Relaxed surfaces of TaNb4S4 (I4/m)

Miller indices refer to the conventional cell with roughly a = 9.7 Å, c = 3.3 Å. A slab's termination, or an adsorbate's site, needn't be the most stable one. Unless it was free, the lattice is the bulk crystal's, which may come from another functional.

A (110) slab with S added as an adsorbate (Nb16S17Ta4), relaxed in RPBE with the first 24 atoms held:
37
Lattice="6.6798 0 0 1.6699 6.9099 0 0 0 26.4444" pbc="T T F"
S 1.669 5.608 6.186
S 5.009 5.608 6.186
Nb 1.669 0.619 6.491
Nb 5.009 0.619 6.491
S 3.339 2.461 6.894
S 6.679 2.461 6.894
Nb 3.339 4.683 7.974
Nb 6.679 4.683 7.974
Ta 1.669 6.897 8.545
Ta 5.009 6.897 8.545
Nb 1.669 2.256 8.96
Nb 5.009 2.256 8.96
S 1.67 4.613 9.93
S 5.009 4.613 9.93
S 3.339 1.49 10.795
S 6.679 1.49 10.795
Nb 3.339 6.428 10.821
Nb 6.679 6.428 10.821
Nb 3.341 0.482 13.124
Nb 6.681 0.482 13.124
S 3.341 5.42 13.149
S 6.681 5.42 13.149
S 1.67 2.297 14.014
S 5.01 2.297 14.014
Nb 1.68 4.645 14.934
Nb 4.996 4.646 14.946
Ta 3.347 6.875 15.434
Ta 5.002 0.026 15.456
Nb 6.73 2.234 15.942
Nb 3.289 2.271 15.952
S 6.692 4.508 16.838
S 3.333 4.659 17.019
S 1.675 1.188 17.75
S 5.003 1.549 17.671
Nb 5.214 6.336 17.764
Nb 8.145 6.344 17.762
S 6.677 5.941 19.677

A (110) slab with S added as an adsorbate (Nb16S17Ta4), relaxed in RPBE with the first 24 atoms held:
37
Lattice="6.6798 0 0 1.6699 6.9099 0 0 0 26.4444" pbc="T T F"
S 1.669 5.608 6.186
S 5.009 5.608 6.186
Nb 1.669 0.619 6.491
Nb 5.009 0.619 6.491
S 3.339 2.461 6.894
S 6.679 2.461 6.894
Nb 3.339 4.683 7.974
Nb 6.679 4.683 7.974
Ta 1.669 6.897 8.545
Ta 5.009 6.897 8.545
Nb 1.669 2.256 8.96
Nb 5.009 2.256 8.96
S 1.67 4.613 9.93
S 5.009 4.613 9.93
S 3.339 1.49 10.795
S 6.679 1.49 10.795
Nb 3.339 6.428 10.821
Nb 6.679 6.428 10.821
Nb 3.341 0.482 13.124
Nb 6.681 0.482 13.124
S 3.341 5.42 13.149
S 6.681 5.42 13.149
S 1.67 2.297 14.014
S 5.01 2.297 14.014
Nb 1.667 4.639 14.95
Nb 5.014 4.65 14.955
Ta 1.667 0.006 15.418
Ta 6.686 6.888 15.438
Nb 6.668 2.263 15.95
Nb 3.343 2.238 15.96
S 3.34 4.483 16.939
S 6.679 4.585 16.965
Nb 4.901 6.358 17.512
S 5.03 1.261 17.732
S 1.65 1.406 17.715
Nb 1.823 6.277 17.874
S 1.851 5.755 20.019

A (110) slab with CO added as an adsorbate (CNb16OS16Ta4), relaxed in RPBE with the first 24 atoms held:
38
Lattice="6.6798 0 0 1.6699 6.9099 0 0 0 26.4444" pbc="T T F"
S 1.669 5.608 6.186
S 5.009 5.608 6.186
Nb 1.669 0.619 6.491
Nb 5.009 0.619 6.491
S 3.339 2.461 6.894
S 6.679 2.461 6.894
Nb 3.339 4.683 7.974
Nb 6.679 4.683 7.974
Ta 1.669 6.897 8.545
Ta 5.009 6.897 8.545
Nb 1.669 2.256 8.96
Nb 5.009 2.256 8.96
S 1.67 4.613 9.93
S 5.009 4.613 9.93
S 3.339 1.49 10.795
S 6.679 1.49 10.795
Nb 3.339 6.428 10.821
Nb 6.679 6.428 10.821
Nb 3.341 0.482 13.124
Nb 6.681 0.482 13.124
S 3.341 5.42 13.149
S 6.681 5.42 13.149
S 1.67 2.297 14.014
S 5.01 2.297 14.014
Nb 5.037 4.645 14.948
Nb 1.643 4.648 14.965
Ta 4.997 0.012 15.407
Ta 3.353 6.891 15.416
Nb 3.334 2.243 15.969
Nb 6.683 2.211 15.974
S 6.675 4.447 17.002
S 3.342 4.521 16.968
Nb 5.073 6.319 17.482
Nb 1.609 6.297 17.581
S 1.682 1.287 17.737
S 4.998 1.363 17.753
C 1.53 5.797 19.655
O 1.483 5.503 20.78

A (110) slab with CO added as an adsorbate (CNb16OS16Ta4), relaxed in RPBE with the first 24 atoms held:
38
Lattice="6.6798 0 0 1.6699 6.9099 0 0 0 26.4444" pbc="T T F"
S 1.669 5.608 6.186
S 5.009 5.608 6.186
Nb 1.669 0.619 6.491
Nb 5.009 0.619 6.491
S 3.339 2.461 6.894
S 6.679 2.461 6.894
Nb 3.339 4.683 7.974
Nb 6.679 4.683 7.974
Ta 1.669 6.897 8.545
Ta 5.009 6.897 8.545
Nb 1.669 2.256 8.96
Nb 5.009 2.256 8.96
S 1.67 4.613 9.93
S 5.009 4.613 9.93
S 3.339 1.49 10.795
S 6.679 1.49 10.795
Nb 3.339 6.428 10.821
Nb 6.679 6.428 10.821
Nb 3.341 0.482 13.124
Nb 6.681 0.482 13.124
S 3.341 5.42 13.149
S 6.681 5.42 13.149
S 1.67 2.297 14.014
S 5.01 2.297 14.014
Nb 1.695 4.65 14.986
Nb 4.997 4.653 14.956
Ta 1.671 0.026 15.415
Ta 6.672 6.875 15.421
Nb 3.37 2.21 15.956
Nb 6.652 2.248 15.976
S 3.365 4.413 16.952
S 6.667 4.594 17.013
Nb 1.886 6.317 17.631
Nb 4.82 6.339 17.591
S 1.665 1.516 17.74
S 5.02 1.191 17.756
C 3.06 5.968 19.342
O 4.082 5.819 19.957
